Relaxed structures: I41/amd YSi2(001) on Fm-3m ThGe(100)

5 cells of YSi2(001) on 4 of ThGe(100), with [120] along [011]; the film is strained by −2.8% and −2.8% in the plane and +3.8% along its normal. The learned potential PET-MAD placed the film on the substrate, for up to three pairs of terminations. DFT then relaxed up to 6 Å on each side of the interface, with the rest of the substrate held and the rest of the film rigid, and the same atoms of each slab alone.

The interface (16 Ge, 40 Si, 16 Th and 20 Y atoms), relaxed in r2SCAN+rVV10:
92
Lattice="8.5902 0 0 0 8.5902 0 0 0 38.4" pbc="T T F"
Ge 0.007 0 6.825
Ge 4.302 0 6.825
Ge 0.007 4.295 6.825
Ge 4.302 4.295 6.825
Th 2.153 2.148 6.994
Th 6.448 2.148 6.994
Th 2.153 6.444 6.994
Th 6.448 6.444 6.994
Th 0.002 0.004 9.944
Th 4.297 0.004 9.944
Ge 2.146 2.153 9.926
Ge 6.441 2.153 9.926
Th 0.002 4.299 9.944
Th 4.297 4.299 9.944
Ge 2.146 6.448 9.926
Ge 6.441 6.448 9.926
Ge 0 0.003 12.909
Ge 4.295 0.003 12.93
Ge 0 4.298 12.916
Th 2.165 2.151 12.969
Th 6.441 2.17 12.96
Ge 4.295 4.298 13.039
Th 2.15 6.427 12.96
Th 6.425 6.446 12.97
Th 0 0.002 15.824
Th 4.294 0.002 15.91
Th 8.589 4.297 15.882
Ge 6.424 2.086 16.043
Ge 2.165 6.508 16.044
Ge 2.082 2.162 16.065
Ge 6.507 6.432 16.067
Th 4.294 4.297 16.183
Si 3.506 1.883 18.098
Si 6.718 3.482 18.066
Si 1.869 5.109 18.066
Si 5.078 6.709 18.098
Si 8.587 0 18.593
Y 5.998 0.86 19.324
Y 0.84 2.609 19.285
Y 7.745 5.982 19.283
Y 2.587 7.732 19.323
Y 4.293 4.296 19.68
Si 3.383 1.695 20.499
Si 6.902 3.424 20.467
Si 1.683 5.168 20.466
Si 5.202 6.896 20.499
Si 8.588 0 20.806
Si 4.292 0 21.817
Si 2.508 3.422 21.839
Si 6.077 5.169 21.839
Si 7.696 1.796 21.904
Si 0.889 6.794 21.904
Y 1.73 0.858 23.142
Y 5.135 2.589 23.099
Y 3.451 6.002 23.099
Y 6.855 7.733 23.141
Y 8.588 4.295 23.184
Si 4.293 0 24.337
Si 7.729 1.719 24.337
Si 2.575 3.437 24.337
Si 6.011 5.155 24.337
Si 0.857 6.873 24.337
Si 6.013 0.857 25.675
Si 0.859 2.575 25.675
Si 4.295 4.293 25.675
Si 7.731 6.011 25.675
Si 2.577 7.729 25.675
Y 3.437 1.716 26.822
Y 6.873 3.434 26.822
Y 1.719 5.152 26.822
Y 5.155 6.87 26.822
Y 0.001 8.588 26.822
Si 6.014 0.857 28.025
Si 0.86 2.575 28.025
Si 4.296 4.293 28.025
Si 7.732 6.011 28.025
Si 2.578 7.729 28.025
Si 1.726 0.858 29.338
Si 5.162 2.576 29.338
Si 0.008 4.294 29.338
Si 3.444 6.012 29.338
Si 6.88 7.73 29.338
Y 7.738 1.717 30.51
Y 2.584 3.435 30.51
Y 6.02 5.153 30.51
Y 0.866 6.871 30.51
Y 4.302 8.589 30.51
Si 1.722 0.857 31.645
Si 5.159 2.575 31.645
Si 0.004 4.293 31.645
Si 3.441 6.011 31.645
Si 6.877 7.729 31.645

The strained slab of I41/amd YSi2(001) alone (40 Si and 20 Y atoms), relaxed in r2SCAN+rVV10:
60
Lattice="8.5902 0 0 0 8.5902 0 0 0 26.88" pbc="T T F"
Si 3.429 1.715 6.75
Si 6.865 3.434 6.75
Si 1.71 5.152 6.751
Si 5.147 6.87 6.751
Si 8.583 8.588 6.751
Y 6.006 0.857 7.917
Y 0.852 2.575 7.918
Y 4.288 4.293 7.917
Y 7.724 6.011 7.918
Y 2.57 7.729 7.917
Si 3.429 1.716 9.052
Si 6.865 3.434 9.052
Si 1.711 5.152 9.052
Si 5.147 6.87 9.052
Si 8.583 8.588 9.052
Si 7.724 1.715 10.359
Si 2.57 3.433 10.359
Si 6.006 5.151 10.359
Si 0.852 6.87 10.359
Si 4.288 8.588 10.359
Y 1.71 0.856 11.563
Y 5.146 2.574 11.563
Y 8.583 4.292 11.563
Y 3.429 6.01 11.563
Y 6.864 7.729 11.563
Si 7.724 1.716 12.768
Si 2.57 3.434 12.768
Si 6.006 5.152 12.768
Si 0.852 6.87 12.768
Si 4.288 8.588 12.768
Si 6.008 0.855 14.106
Si 0.854 2.572 14.106
Si 4.29 4.291 14.106
Si 7.726 6.009 14.106
Si 2.572 7.727 14.106
Y 3.432 1.713 15.253
Y 6.868 3.431 15.253
Y 1.714 5.149 15.253
Y 5.15 6.867 15.253
Y 8.586 8.585 15.253
Si 6.009 0.854 16.457
Si 0.855 2.572 16.457
Si 4.291 4.29 16.457
Si 7.727 6.008 16.457
Si 2.573 7.726 16.457
Si 1.721 0.856 17.77
Si 5.157 2.574 17.77
Si 0.003 4.292 17.77
Si 3.439 6.01 17.77
Si 6.875 7.728 17.77
Y 7.733 1.714 18.941
Y 2.579 3.432 18.941
Y 6.015 5.15 18.941
Y 0.861 6.868 18.941
Y 4.297 8.586 18.941
Si 1.718 0.855 20.077
Si 5.154 2.573 20.077
Si -0.001 4.291 20.077
Si 3.436 6.009 20.077
Si 6.872 7.727 20.077
